Relaxed structures from a DFT study of these cases:
- Al on Ga's site near the interface of amorphous SiO2 on amorphous InGaZnO4 (model 2)
- Al on Ga's site with added H near the interface of amorphous SiO2 on amorphous InGaZnO4 (model 2)

They can include metastable forms and reference structures, such as a clean host or a free molecule. Learned potentials proposed many of the starting structures, and made any amorphous part.

A periodic cell (Ga20HIn20O150Si35Zn20, charge -1), relaxed in r2SCAN:
246
Lattice="11 0 0 0 11 0 0 0 26.7144" pbc="T T T"
O 6.99 1.438 0.118
In 8.407 5.801 0.114
In 0.008 9.01 0.076
O 3.521 9.045 0.139
Zn 9.024 1.119 0.239
O 7.242 3.95 0.515
Zn 10.695 3.486 0.64
O 6.721 6.938 0.762
O 6.804 9.509 0.925
O 9.751 10.508 1.003
Zn 5.918 0.22 1.055
Ga 2.545 10.51 1.116
Zn 2.684 7.539 1.232
O 9.729 7.755 1.27
O 3.987 6.228 1.684
O 4.23 0.032 1.802
O 9.492 2.366 1.774
Zn 2.327 2.533 1.766
O 1.45 9.152 1.798
O 0.979 4.035 2.039
O 9.059 5.297 2.093
O 1.606 0.828 2.157
Zn 10.711 6.505 2.349
In 8.5 9.187 2.274
Zn 10.537 0.705 2.481
In 7.868 3.43 2.576
In 5.727 6.682 2.62
O 3.569 3.33 2.914
O 1.506 6.8 2.878
In 2.86 5.232 3.199
O 6.554 1.96 3.273
O 7.49 7.642 3.494
Ga 4.555 10.251 3.481
O 8.912 10.79 3.54
Ga 1.646 8.542 3.626
O 6.745 5.069 3.659
O 3.556 8.731 3.686
Ga 8.486 5.956 3.844
O 6.35 10.166 3.806
In 0.06 3.587 3.854
Zn 4.787 2.371 4.036
Zn 1.86 0.773 4.283
O 0.108 1.6 4.256
Ga 7.331 0.67 4.378
O 9.115 4.035 4.393
O 4.447 6.271 4.406
O 10.094 6.67 4.378
O 3.812 0.608 4.48
O 0.88 9.961 4.568
O 1.561 4.617 5.054
Zn 9.972 0.036 5.212
Zn 6.938 8.684 5.218
Ga 5.699 5.18 5.364
O 1.82 7.724 5.462
Ga 3.724 7.713 5.472
O 8.527 1.341 5.642
O 4.546 3.655 5.565
O 5.037 9.011 5.999
Ga 2.759 3.603 6.133
In 0.225 6.357 6.124
O 6.046 1.046 6.201
O 6.626 6.784 6.168
O 8.374 9.603 6.206
O 2.342 1.786 6.265
In 8.962 3.249 6.404
O 6.987 4.27 6.437
Ga 1.052 9.442 6.41
In 4.235 0.063 6.524
O 0 10.966 6.875
O 3.981 6.593 7.002
O 9.499 5.315 7.108
O 2.677 9.791 7.171
Zn 7.627 0.404 7.277
Zn 6.085 2.731 7.269
O 10.857 3.023 7.328
O 10.911 8.216 7.325
Ga 0.856 1.488 7.382
Ga 7.71 5.848 7.356
Zn 5.466 7.78 7.567
Ga 9.057 8.99 7.796
O 2.843 4.066 7.896
O 8.022 2.315 8.117
O 1.046 6.007 8.126
Ga 2.985 5.897 8.38
O 8.187 7.459 8.402
O 4.288 0.574 8.594
Zn 10.911 4.498 8.593
O 7.727 10.258 8.847
Zn 3.322 2.468 8.876
H 10.107 9.616 8.895
O 1.598 1.47 9.069
O 5.436 2.974 9.056
O 7.207 5.247 9.102
Ga 0.717 7.776 9.15
O 5.127 8.606 9.209
In 3.252 9.716 9.2
O 2.591 7.482 9.515
Ga 8.535 2.767 9.802
O 4.219 5.642 9.823
Ga 8.733 6.238 9.818
O 1.108 9.558 9.811
Zn 9.427 10.705 9.872
Ga 5.693 4.566 9.952
O 9.501 4.428 10.142
O 9.888 1.541 10.151
O 10.354 7.17 10.22
In 6.842 8.922 10.335
In 5.179 1.212 10.443
Ga 0.633 1.986 10.512
O 3.666 2.616 10.848
O 1.023 3.783 10.89
O 7.353 2.171 11.126
Ga 3.764 7.07 11.053
O 3.545 10.658 11.107
O 7.893 7.151 11.198
O 6.087 10.607 11.449
O 8.747 9.781 11.494
Ga 2.745 3.918 11.639
In 1.59 10.142 11.735
O 5.926 4.721 11.793
Zn 10.587 4.696 11.911
O 5.343 7.841 11.904
O 0.852 1.09 12.094
O 3.002 5.694 12.216
In 9.663 7.991 12.226
O 2.759 8.278 12.23
In 7.694 0.437 12.422
Zn 6.914 3.364 12.711
O 10.788 6.333 12.831
In 6.729 6.396 12.786
In 4.419 9.649 12.777
Zn 1.511 7.032 13.061
O 0.312 9.098 13.257
O 2.634 3.414 13.424
O 6.226 1.794 13.532
O 10.357 3.473 13.624
O 8.086 4.727 13.566
O 8.193 7.592 13.844
O 2.443 10.51 13.805
O 8.999 0.739 13.892
In 0.981 2.114 13.866
In 3.505 5.087 14.226
O 5.558 10.438 14.295
O 5.317 6.206 14.435
Si 1.139 9.858 14.468
Si 9.191 4.091 14.595
Si 5.63 0.963 14.798
O 0.183 0.061 15.028
O 2.188 6.487 15.045
Si 9.545 10.991 15.177
O 4.183 1.56 15.252
Si 8.186 8.113 15.371
O 8.981 9.504 15.37
O 8.321 3.027 15.466
O 4.037 8.222 15.618
O 1.648 2.475 15.725
Si 5.317 7.234 15.72
O 1.433 8.889 15.722
O 9.872 5.013 15.77
O 6.622 8.142 15.825
Si 2.523 7.745 16.019
O 6.614 1.141 16.097
Si 3.175 2.435 16.13
O 3.885 4.007 16.155
O 9.211 0.789 16.536
Si 8.002 1.855 16.523
O 8.888 7.241 16.522
O 5.11 6.233 16.983
Si 9.41 5.835 17.089
Si 4.661 4.751 17.428
O 2.532 7.499 17.608
O 3.178 1.984 17.672
O 5.926 3.891 17.863
O 8.242 5.077 17.918
O 7.989 2.43 18.035
O 10.569 6.157 18.175
O 0.763 0.795 18.401
Si 7.405 3.842 18.528
O 3.648 4.826 18.66
Si 2.032 1.786 18.783
Si 2.576 7.918 19.168
O 1.405 3.194 19.274
O 9.881 9.781 19.252
O 2.991 9.458 19.421
Si 10.87 0.06 19.553
Si 10.866 6.548 19.725
O 1.137 7.537 19.777
O 2.907 1.084 19.958
O 3.652 7.053 19.99
O 7.366 3.887 20.139
Si 3.807 5.463 20.148
O 9.942 1.145 20.344
O 9.699 7.432 20.442
O 0.138 5.154 20.528
Si 2.574 10.603 20.504
Si 9.306 8.998 20.601
O 0.976 10.512 20.617
Si 1.273 3.997 20.674
O 5.266 5.271 20.741
O 2.667 4.752 21.038
O 7.714 9.059 20.962
Si 6.489 4.457 21.381
Si 9.406 0.601 21.785
O 1.007 2.868 21.8
O 9.839 9.991 21.828
O 7.783 0.549 21.877
O 3.22 10.466 21.949
O 5.845 3.247 22.234
Si 7.26 10.024 22.22
O 7.342 5.463 22.279
O 5.67 9.874 22.317
O 10.044 1.528 22.936
Si 4.411 10.601 23.011
Si 0.471 2.265 23.194
O 4.878 1.1 23.373
O 9.624 5 23.421
O 8.8 7.417 23.372
Si 8.261 5.887 23.541
Si 5.3 2.632 23.608
O 7.872 9.759 23.705
O 1.385 1.21 24.033
O 3.942 3.355 24.179
O 0.472 3.48 24.239
O 0.951 5.999 24.28
Si 8.877 8.677 24.393
O 3.885 9.901 24.355
Si 10.782 4.896 24.52
O 6.464 2.834 24.729
O 3.237 7.339 24.797
O 10.325 9.156 24.842
O 7.561 5.655 24.946
Si 2.072 6.37 25.39
Si 4.006 8.658 25.374
O 5.593 8.343 25.458
Si 1.208 1.259 25.666
Si 3.463 3.511 25.72
O 8.156 8.22 25.797
O 2.767 4.955 25.912
O 10.238 4.904 26.066
O 10.782 1.816 26.192
O 2.377 2.359 26.251
O 1.547 10.8 26.263
Si 6.38 2.904 26.356
O 1.317 7.146 26.584
Si 6.74 8.283 26.567
O 4.771 3.16 26.65

A periodic cell (Ga20HIn20O150Si35Zn20, charge -1), relaxed in r2SCAN:
246
Lattice="11 0 0 0 11 0 0 0 26.7144" pbc="T T T"
In 8.399 5.84 0.091
In 0.007 9.068 0.057
O 3.517 9.096 0.146
Zn 9.028 1.187 0.249
O 6.994 1.48 0.157
O 7.249 3.987 0.503
Zn 10.713 3.55 0.61
O 6.689 6.958 0.713
O 6.816 9.543 0.889
O 9.761 10.572 0.985
Zn 5.938 0.242 1.095
Ga 2.545 10.559 1.124
Zn 2.65 7.605 1.248
O 9.724 7.826 1.237
O 3.947 6.283 1.657
O 4.226 0.089 1.81
O 9.531 2.441 1.787
Zn 2.342 2.566 1.753
O 1.444 9.206 1.82
O 1.008 4.09 2.001
O 9.063 5.36 2.071
O 1.62 0.871 2.176
In 8.501 9.253 2.248
Zn 10.693 6.591 2.331
Zn 10.557 0.74 2.471
In 7.87 3.474 2.565
In 5.701 6.703 2.574
O 3.587 3.385 2.877
O 1.479 6.866 2.928
In 2.841 5.276 3.173
O 6.583 2.01 3.318
O 7.46 7.685 3.394
Ga 4.551 10.315 3.486
O 8.921 10.85 3.518
O 6.725 5.088 3.593
Ga 1.629 8.624 3.659
O 3.534 8.811 3.732
O 6.356 10.233 3.735
In 0.026 3.607 3.766
Ga 8.448 6.02 3.827
Zn 4.798 2.432 4.003
O 0.123 1.646 4.241
Zn 1.888 0.854 4.342
O 10.032 6.83 4.323
Ga 7.348 0.705 4.429
O 9.119 4.12 4.369
O 4.422 6.313 4.384
O 3.85 0.67 4.523
O 0.862 10.033 4.631
O 1.53 4.657 4.999
Zn 6.932 8.703 5.088
Zn 10.038 0.078 5.175
Ga 5.715 5.194 5.314
O 4.532 3.701 5.528
O 1.8 7.82 5.506
Ga 3.751 7.774 5.481
O 8.623 1.406 5.627
In 0.249 6.374 5.939
O 6.736 6.742 5.954
O 5.114 9.045 5.972
Ga 2.752 3.675 6.112
O 8.36 9.651 6.057
O 6.185 0.991 6.226
O 2.283 1.877 6.231
In 8.966 3.317 6.394
O 6.99 4.257 6.425
In 4.341 0.054 6.529
Ga 1.048 9.499 6.494
O 10.988 0.022 6.95
O 9.502 5.408 6.955
O 4.123 6.709 7.002
O 2.724 9.82 7.154
Zn 7.884 0.435 7.3
Zn 6.161 2.697 7.274
Ga 7.729 5.894 7.312
Ga 0.844 1.574 7.397
O 10.826 3.106 7.38
Zn 5.686 7.843 7.526
O 10.78 8.364 7.508
Ga 8.95 8.869 7.593
O 1.187 6.157 7.815
O 2.865 4.172 7.867
O 8.061 2.272 8.152
Ga 3.036 6.029 8.303
O 7.814 7.582 8.265
Zn 10.992 4.688 8.416
O 4.335 0.61 8.575
O 8.296 10.149 8.813
Zn 3.361 2.569 8.855
O 1.638 1.61 9.049
O 5.42 2.998 8.998
O 7.219 5.183 9.014
Ga 0.515 7.523 9.178
O 5.2 8.701 9.153
In 3.361 9.753 9.192
O 2.438 7.548 9.544
O 10.373 6.084 9.642
H 1.561 10.159 9.669
O 4.264 5.769 9.753
Ga 8.513 2.436 9.91
Ga 5.655 4.57 9.905
O 9.957 1.304 10.126
Ga 8.633 5.698 10.074
Zn 9.699 10.395 10.165
In 6.936 8.822 10.3
In 5.14 1.216 10.477
Ga 0.636 1.939 10.526
O 10.865 8.781 10.51
O 3.733 2.75 10.825
O 9.024 4.013 10.793
O 0.956 3.716 10.977
O 7.212 1.896 11.128
Ga 3.765 7.049 11.064
O 3.509 10.728 11.145
O 8.039 7.04 11.175
O 6.011 10.484 11.336
O 8.54 9.681 11.64
In 1.528 10.006 11.601
Ga 2.672 3.892 11.677
O 6.039 4.712 11.708
O 5.382 7.786 11.881
Zn 10.5 4.546 12.037
O 0.865 0.989 12.086
O 3.017 5.669 12.213
O 2.777 8.277 12.181
In 9.697 8.013 12.267
In 7.449 0.255 12.593
Zn 7.08 3.329 12.566
O 10.836 6.322 12.619
In 4.411 9.657 12.728
In 6.774 6.358 12.785
Zn 1.514 7.03 13.061
O 0.387 9.015 13.316
O 2.628 3.387 13.454
O 6.211 1.94 13.601
O 8.11 4.669 13.633
O 10.383 3.39 13.738
O 2.493 10.487 13.796
O 8.916 0.655 13.91
In 1.014 2.016 13.87
O 8.242 7.509 13.868
O 5.702 10.524 14.146
In 3.513 5.067 14.23
O 5.324 6.194 14.407
Si 1.196 9.852 14.47
Si 9.202 4.031 14.669
Si 5.656 1.02 14.806
O 0.185 0.05 14.974
O 2.203 6.511 15.023
Si 9.546 10.935 15.17
O 4.179 1.478 15.296
Si 8.207 8.059 15.383
O 9.06 9.417 15.378
O 8.355 2.987 15.571
O 4.066 8.218 15.608
O 1.667 2.426 15.736
Si 5.34 7.219 15.692
O 9.893 5.004 15.8
O 6.627 8.158 15.771
O 1.485 8.931 15.767
Si 2.55 7.757 16.019
O 6.62 1.101 16.125
Si 3.189 2.407 16.145
O 3.921 3.975 16.144
O 9.218 0.703 16.553
Si 8.018 1.782 16.575
O 8.811 7.178 16.58
O 5.158 6.208 16.951
Si 9.419 5.798 17.128
Si 4.704 4.729 17.413
O 2.572 7.482 17.604
O 3.197 2 17.699
O 5.964 3.866 17.862
O 8.312 4.982 17.977
O 7.98 2.331 18.096
O 10.584 6.179 18.187
O 0.766 0.813 18.397
Si 7.428 3.769 18.558
O 3.682 4.831 18.637
Si 2.033 1.802 18.79
Si 2.601 7.925 19.159
O 9.867 9.804 19.248
O 1.406 3.213 19.27
O 3.015 9.468 19.406
Si 10.871 0.071 19.544
Si 10.885 6.575 19.733
O 1.159 7.561 19.768
O 2.894 1.095 19.973
O 3.674 7.058 19.982
Si 3.834 5.468 20.125
O 7.37 3.829 20.167
O 9.964 1.166 20.345
O 0.164 5.184 20.539
O 9.719 7.46 20.451
Si 2.575 10.602 20.493
Si 9.308 9.022 20.605
O 0.978 10.492 20.591
Si 1.291 4.018 20.671
O 5.297 5.277 20.707
O 2.698 4.756 21.02
O 7.716 9.083 20.965
Si 6.5 4.46 21.38
Si 9.415 0.628 21.783
O 1.024 2.892 21.799
O 9.843 10.017 21.829
O 7.79 0.579 21.869
O 3.212 10.46 21.941
Si 7.258 10.056 22.216
O 5.834 3.283 22.255
O 7.361 5.483 22.251
O 5.669 9.914 22.319
O 10.051 1.56 22.933
Si 4.397 10.628 23.005
Si 0.477 2.298 23.191
O 8.8 7.449 23.349
O 4.843 1.134 23.358
O 9.644 5.041 23.392
Si 8.273 5.914 23.515
Si 5.284 2.656 23.618
O 7.87 9.791 23.7
O 1.387 1.243 24.036
O 3.937 3.393 24.191
O 0.481 3.519 24.23
O 0.962 6.042 24.277
Si 8.877 8.704 24.375
O 3.864 9.942 24.354
Si 10.792 4.938 24.501
O 6.451 2.828 24.741
O 3.235 7.38 24.813
O 10.323 9.189 24.824
O 7.57 5.667 24.915
Si 2.069 6.411 25.401
O 5.586 8.401 25.436
Si 3.998 8.706 25.378
Si 1.207 1.299 25.667
Si 3.461 3.553 25.73
O 8.153 8.229 25.77
O 2.756 4.992 25.922
O 10.237 4.953 26.041
O 10.783 1.867 26.186
O 2.38 2.392 26.255
O 1.535 10.841 26.273
Si 6.375 2.933 26.366
Si 6.736 8.314 26.539
O 1.305 7.192 26.588
O 4.77 3.205 26.661

A periodic cell (Ga20HIn20O150Si35Zn20, net moment 1 μB), relaxed in r2SCAN:
246
Lattice="11 0 0 0 11 0 0 0 26.7144" pbc="T T T"
In 0.003 9.048 0.037
In 8.424 5.824 0.085
O 3.533 9.067 0.147
Zn 9.038 1.177 0.243
O 7.004 1.471 0.168
O 7.27 3.972 0.518
Zn 10.747 3.531 0.585
O 6.716 6.934 0.718
O 6.804 9.512 0.889
Zn 5.907 0.201 1.006
O 9.754 10.554 0.981
Ga 2.552 10.523 1.103
Zn 2.667 7.575 1.232
O 9.731 7.806 1.235
Zn 2.379 2.539 1.709
O 3.967 6.253 1.656
O 4.226 0.08 1.797
O 9.581 2.43 1.813
O 1.44 9.183 1.806
O 1.053 4.071 1.972
O 9.099 5.341 2.077
O 1.61 0.852 2.153
In 8.505 9.239 2.236
Zn 10.719 6.584 2.319
Zn 10.562 0.716 2.462
In 7.903 3.464 2.569
In 5.724 6.692 2.566
O 3.57 3.328 2.924
O 1.497 6.837 2.935
In 2.853 5.238 3.141
O 6.617 2.022 3.348
O 7.48 7.677 3.415
Ga 4.57 10.293 3.472
O 8.95 10.83 3.53
O 6.765 5.093 3.606
Ga 1.641 8.601 3.631
In 0.038 3.577 3.711
O 3.552 8.776 3.673
O 6.375 10.233 3.745
Ga 8.496 6.011 3.812
Zn 4.832 2.409 4.003
Zn 1.911 0.799 4.217
O 0.186 1.644 4.313
Ga 7.378 0.701 4.419
O 9.159 4.091 4.389
O 4.457 6.272 4.386
O 10.064 6.814 4.357
O 3.837 0.652 4.495
O 0.898 10.014 4.62
O 1.559 4.612 5.007
Zn 6.933 8.731 5.076
Zn 10.066 0.066 5.168
Ga 5.763 5.169 5.3
Ga 3.76 7.742 5.419
O 1.833 7.815 5.51
O 4.593 3.664 5.573
O 8.635 1.363 5.656
In 0.31 6.307 5.944
O 5.045 9.063 5.938
O 6.745 6.773 6.037
Ga 2.792 3.646 6.087
O 8.338 9.608 6.119
O 6.16 0.985 6.253
O 2.417 1.833 6.382
In 9.062 3.257 6.42
O 7.068 4.26 6.384
In 4.276 0.116 6.524
Ga 1.082 9.466 6.47
O 10.996 10.99 6.943
O 9.602 5.304 7.014
O 4.093 6.705 6.989
Zn 6.186 2.728 7.235
Zn 7.839 0.391 7.304
Ga 7.812 5.848 7.269
O 2.667 9.904 7.286
Ga 0.869 1.518 7.35
Zn 5.694 7.779 7.404
O 10.862 8.382 7.514
O 10.884 3.03 7.574
Ga 9.032 8.853 7.62
O 2.832 4.154 7.854
O 1.225 6.173 7.868
O 8.036 2.263 8.142
Ga 3.046 6.002 8.289
O 8.239 7.388 8.377
O 4.276 0.658 8.619
Zn 0.043 4.699 8.552
Zn 3.454 2.631 8.778
O 8.289 10.109 8.829
O 5.447 3.077 8.998
O 7.166 5.264 8.976
O 5.455 8.708 8.994
In 3.587 9.558 9.127
O 1.562 1.368 9.173
Ga 0.578 7.603 9.168
H 2.261 0.741 9.437
O 2.491 7.689 9.574
O 4.18 5.767 9.783
O 10.506 6.203 9.775
Ga 8.498 2.571 9.878
Ga 5.675 4.678 9.889
Ga 8.662 5.97 9.871
O 9.899 1.389 10.153
Zn 9.653 10.488 10.167
In 5.255 1.35 10.397
In 6.958 8.881 10.361
O 10.998 9.019 10.455
O 9.052 4.191 10.59
Ga 0.53 1.98 10.652
O 3.6 2.605 10.765
O 0.95 3.746 10.903
O 3.22 10.517 10.929
O 7.241 1.967 11.142
Ga 3.685 7.026 11.147
O 8.023 7.106 11.185
O 5.863 10.566 11.334
Ga 2.677 3.856 11.658
O 5.96 4.738 11.71
O 8.508 9.745 11.659
O 5.329 7.833 11.822
In 1.424 9.946 11.753
Zn 10.444 4.662 11.918
O 0.829 0.993 12.148
O 2.967 5.625 12.228
In 9.642 8.061 12.329
O 2.725 8.213 12.322
In 7.373 0.3 12.621
Zn 7.008 3.373 12.598
O 10.777 6.376 12.663
In 4.319 9.673 12.705
In 6.738 6.385 12.769
Zn 1.452 6.998 13.202
O 2.616 3.355 13.433
O 0.305 9.021 13.419
O 6.133 1.962 13.58
O 8.066 4.712 13.597
O 10.344 3.46 13.664
O 2.443 10.474 13.801
O 8.908 0.667 13.882
In 0.942 2.081 13.913
O 8.181 7.551 13.872
O 5.636 10.553 14.117
In 3.483 5.048 14.251
O 5.282 6.227 14.384
Si 1.157 9.868 14.547
Si 9.17 4.076 14.629
Si 5.585 1.045 14.8
O 0.159 0.081 15.02
O 2.175 6.496 15.082
Si 9.508 10.963 15.17
O 4.106 1.484 15.286
Si 8.165 8.09 15.398
O 9.012 9.45 15.375
O 8.326 3.007 15.509
O 4.031 8.232 15.615
Si 5.305 7.234 15.689
O 1.623 2.5 15.759
O 9.856 5.033 15.771
O 6.588 8.177 15.787
O 1.469 8.939 15.823
O 6.572 1.148 16.094
Si 2.533 7.757 16.067
Si 3.146 2.423 16.166
O 3.899 3.975 16.157
O 9.163 0.739 16.538
Si 7.975 1.827 16.545
O 8.802 7.207 16.571
O 5.126 6.211 16.935
Si 9.397 5.82 17.116
Si 4.672 4.744 17.429
O 2.577 7.483 17.644
O 3.167 1.979 17.703
O 5.932 3.887 17.88
O 8.274 5.015 17.95
O 7.956 2.374 18.062
O 10.568 6.179 18.173
O 0.746 0.796 18.406
Si 7.407 3.802 18.555
O 3.647 4.85 18.646
Si 2.007 1.788 18.804
Si 2.586 7.921 19.204
O 1.383 3.204 19.266
O 9.855 9.788 19.25
O 3.001 9.462 19.449
Si 10.852 0.058 19.557
Si 10.861 6.565 19.728
O 1.133 7.553 19.781
O 2.875 1.092 19.986
O 3.65 7.05 20.033
O 7.375 3.851 20.161
Si 3.807 5.457 20.15
O 9.936 1.15 20.35
O 9.688 7.442 20.441
O 0.137 5.171 20.527
Si 2.555 10.605 20.523
Si 9.284 9.005 20.602
O 0.957 10.494 20.613
Si 1.262 4.005 20.669
O 5.272 5.245 20.719
O 2.668 4.736 21.031
O 7.691 9.069 20.958
Si 6.496 4.454 21.384
Si 9.392 0.609 21.789
O 0.989 2.874 21.79
O 9.818 9.996 21.83
O 7.768 0.563 21.875
O 3.187 10.481 21.975
Si 7.236 10.038 22.211
O 5.861 3.257 22.256
O 7.344 5.485 22.258
O 5.645 9.897 22.31
O 10.035 1.532 22.943
Si 4.393 10.622 23.018
Si 0.461 2.276 23.186
O 8.809 7.434 23.349
O 4.864 1.117 23.386
O 9.635 5.021 23.388
Si 8.269 5.905 23.514
Si 5.307 2.642 23.622
O 7.843 9.766 23.697
O 1.385 1.226 24.026
O 3.958 3.385 24.187
O 0.473 3.495 24.229
O 0.959 6.022 24.268
Si 8.873 8.697 24.364
O 3.875 9.929 24.37
Si 10.789 4.918 24.489
O 6.468 2.825 24.751
O 3.231 7.361 24.807
O 10.316 9.197 24.812
O 7.575 5.659 24.921
Si 2.067 6.389 25.391
O 5.589 8.356 25.434
Si 4.005 8.678 25.372
Si 1.216 1.277 25.654
Si 3.474 3.54 25.721
O 8.164 8.22 25.771
O 2.756 4.972 25.918
O 10.246 4.935 26.037
O 10.796 1.844 26.192
O 2.397 2.367 26.247
O 1.542 10.818 26.261
Si 6.387 2.927 26.373
Si 6.744 8.283 26.531
O 1.308 7.169 26.586
O 4.779 3.199 26.668

A periodic cell (Ga20HIn20O150Si35Zn20, charge -1), relaxed in r2SCAN:
246
Lattice="11 0 0 0 11 0 0 0 26.7144" pbc="T T T"
In 0.009 9.012 0.043
O 7.01 1.453 0.116
In 8.442 5.821 0.114
O 3.526 9.031 0.128
Zn 9.045 1.131 0.219
O 7.266 3.963 0.513
Zn 10.735 3.496 0.606
O 6.724 6.933 0.727
O 6.81 9.509 0.899
O 9.762 10.511 0.973
Zn 5.946 0.226 1.054
Ga 2.56 10.499 1.087
Zn 2.674 7.537 1.226
O 9.728 7.749 1.229
Zn 2.362 2.523 1.726
O 3.972 6.218 1.665
O 4.244 0.024 1.78
O 9.543 2.377 1.76
O 1.449 9.152 1.786
O 1.033 4.036 1.997
O 1.628 0.821 2.13
O 9.093 5.299 2.091
In 8.505 9.193 2.25
Zn 10.563 0.703 2.444
Zn 10.707 6.541 2.359
In 7.902 3.417 2.562
In 5.728 6.654 2.579
O 3.583 3.306 2.913
O 1.5 6.81 2.918
In 2.856 5.212 3.165
O 6.612 1.937 3.286
O 7.485 7.62 3.441
Ga 4.574 10.229 3.449
O 8.948 10.789 3.52
O 6.754 5.041 3.621
Ga 1.646 8.563 3.616
O 3.552 8.718 3.675
In 0.07 3.584 3.794
Ga 8.495 5.956 3.835
O 6.374 10.157 3.758
Zn 4.839 2.361 3.985
Zn 1.921 0.791 4.231
O 0.164 1.602 4.239
Ga 7.37 0.642 4.41
O 9.14 4.049 4.388
O 4.45 6.226 4.407
O 10.072 6.737 4.394
O 3.863 0.603 4.459
O 0.93 9.985 4.595
Zn 10.076 0.047 5.148
O 1.582 4.608 5.05
Zn 6.91 8.658 5.116
Ga 5.751 5.118 5.314
Ga 3.739 7.68 5.438
O 1.821 7.759 5.53
O 8.632 1.321 5.638
O 4.6 3.598 5.574
O 5.026 8.99 5.961
Ga 2.795 3.559 6.085
In 0.276 6.284 6.062
O 6.677 6.723 6.11
O 8.337 9.561 6.098
O 6.171 0.96 6.216
O 2.378 1.746 6.269
In 9.028 3.228 6.395
O 7.048 4.222 6.418
Ga 1.124 9.449 6.432
In 4.292 0.069 6.488
O 10.991 10.927 6.926
O 3.994 6.634 7.03
O 9.578 5.291 7.122
Zn 7.832 0.386 7.277
Zn 6.13 2.686 7.265
Ga 7.757 5.79 7.327
O 2.683 9.897 7.294
Ga 0.882 1.464 7.368
O 10.896 2.997 7.386
O 10.913 8.299 7.443
Zn 5.587 7.722 7.473
Ga 9.093 8.853 7.583
O 2.817 4.013 7.865
O 8.041 2.28 8.135
O 1.119 6.047 8.191
Ga 3.009 5.822 8.316
O 8.25 7.403 8.345
O 4.442 0.639 8.578
Zn 10.965 4.491 8.621
Zn 3.327 2.407 8.839
O 8.367 10.134 8.784
O 5.414 3.094 9.017
O 5.46 8.705 9.045
O 1.6 1.312 9.088
O 7.206 5.279 9.091
Ga 0.718 7.719 9.135
In 3.632 9.712 9.169
H 0.945 10.512 9.335
O 2.547 7.843 9.605
Ga 8.573 2.787 9.806
O 4.125 5.748 9.817
Ga 8.752 6.245 9.82
Ga 5.659 4.683 9.915
O 0.518 9.838 9.915
Zn 9.684 10.717 10.083
O 9.946 1.612 10.194
O 9.515 4.467 10.151
O 10.35 7.266 10.243
In 7.054 8.972 10.304
In 5.303 1.385 10.428
Ga 0.7 2.035 10.519
O 3.623 2.6 10.816
O 1.055 3.839 10.838
O 7.363 2.2 11.123
Ga 3.668 7.12 11.12
O 3.512 10.609 11.061
O 7.913 7.157 11.205
O 6.111 10.643 11.331
Ga 2.77 3.947 11.63
O 8.751 9.791 11.565
O 5.875 4.769 11.764
In 1.619 10.167 11.795
Zn 10.594 4.697 11.918
O 5.295 7.872 11.855
O 0.895 1.127 12.102
O 2.967 5.723 12.234
In 9.662 7.989 12.297
O 2.71 8.312 12.323
In 7.633 0.446 12.479
Zn 6.925 3.431 12.671
In 4.457 9.674 12.744
In 6.689 6.442 12.77
O 10.784 6.331 12.855
Zn 1.481 7.051 13.168
O 0.308 9.136 13.299
O 2.649 3.434 13.411
O 6.204 1.881 13.521
O 10.356 3.5 13.623
O 8.08 4.765 13.556
O 2.446 10.557 13.845
O 8.996 0.766 13.898
In 0.988 2.148 13.879
O 8.159 7.614 13.864
In 3.507 5.105 14.242
O 5.637 10.508 14.217
O 5.305 6.265 14.434
Si 1.144 9.898 14.509
Si 9.187 4.13 14.586
Si 5.632 1.025 14.78
O 0.178 0.098 15.058
O 2.194 6.509 15.089
Si 9.539 0.019 15.185
O 4.17 1.559 15.245
Si 8.169 8.146 15.389
O 8.979 9.528 15.37
O 8.329 3.064 15.467
O 4.033 8.269 15.646
O 1.658 2.531 15.734
Si 5.311 7.276 15.732
O 9.867 5.06 15.756
O 6.608 8.195 15.848
O 1.433 8.919 15.757
O 6.606 1.195 16.083
Si 3.184 2.454 16.136
Si 2.526 7.778 16.055
O 3.912 4.015 16.162
O 9.193 0.811 16.544
Si 8 1.894 16.522
O 8.873 7.273 16.537
O 5.111 6.259 16.982
Si 9.417 5.868 17.087
Si 4.67 4.776 17.436
O 2.542 7.524 17.64
O 3.188 1.982 17.67
O 5.938 3.93 17.883
O 8.263 5.101 17.925
O 7.989 2.458 18.035
O 10.588 6.191 18.159
O 0.769 0.8 18.392
Si 7.421 3.872 18.537
O 3.645 4.851 18.657
Si 2.035 1.794 18.776
Si 2.584 7.933 19.203
O 9.89 9.785 19.236
O 1.407 3.206 19.251
Si 10.871 0.069 19.544
O 3.003 9.471 19.455
Si 10.87 6.562 19.718
O 1.141 7.549 19.801
O 2.906 1.103 19.958
O 3.658 7.06 20.018
O 7.392 3.912 20.146
Si 3.805 5.467 20.155
O 9.935 1.152 20.326
O 9.693 7.439 20.425
O 0.132 5.159 20.506
Si 2.573 10.628 20.519
Si 9.301 9.006 20.583
O 0.974 10.532 20.617
Si 1.266 4.001 20.656
O 5.263 5.256 20.74
O 7.708 9.07 20.935
O 2.659 4.752 21.033
Si 6.499 4.463 21.384
Si 9.399 0.609 21.768
O 0.995 2.864 21.77
O 9.832 9.998 21.809
O 7.776 0.558 21.854
O 3.211 10.51 21.967
O 5.873 3.236 22.225
Si 7.251 10.032 22.196
O 7.331 5.48 22.286
O 5.66 9.883 22.291
O 10.04 1.53 22.921
Si 4.418 10.614 23.014
Si 0.47 2.266 23.172
O 8.805 7.43 23.348
O 4.91 1.1 23.393
O 9.632 5.013 23.395
Si 8.271 5.901 23.534
Si 5.33 2.636 23.607
O 7.865 9.768 23.678
O 1.391 1.211 24.003
O 3.97 3.366 24.161
O 0.479 3.485 24.209
O 0.961 6.004 24.256
Si 8.879 8.693 24.366
O 3.891 9.904 24.351
Si 10.791 4.901 24.494
O 6.492 2.85 24.725
O 3.242 7.339 24.777
O 10.329 9.174 24.808
O 7.59 5.668 24.946
Si 2.078 6.37 25.371
O 5.598 8.339 25.433
Si 4.013 8.653 25.36
Si 1.227 1.256 25.637
Si 3.483 3.517 25.699
O 8.163 8.239 25.77
O 2.773 4.954 25.889
O 10.255 4.907 26.04
O 10.805 1.819 26.167
O 2.404 2.351 26.218
O 1.561 10.796 26.235
Si 6.402 2.92 26.352
Si 6.746 8.283 26.541
O 4.789 3.176 26.637
O 1.322 7.146 26.567
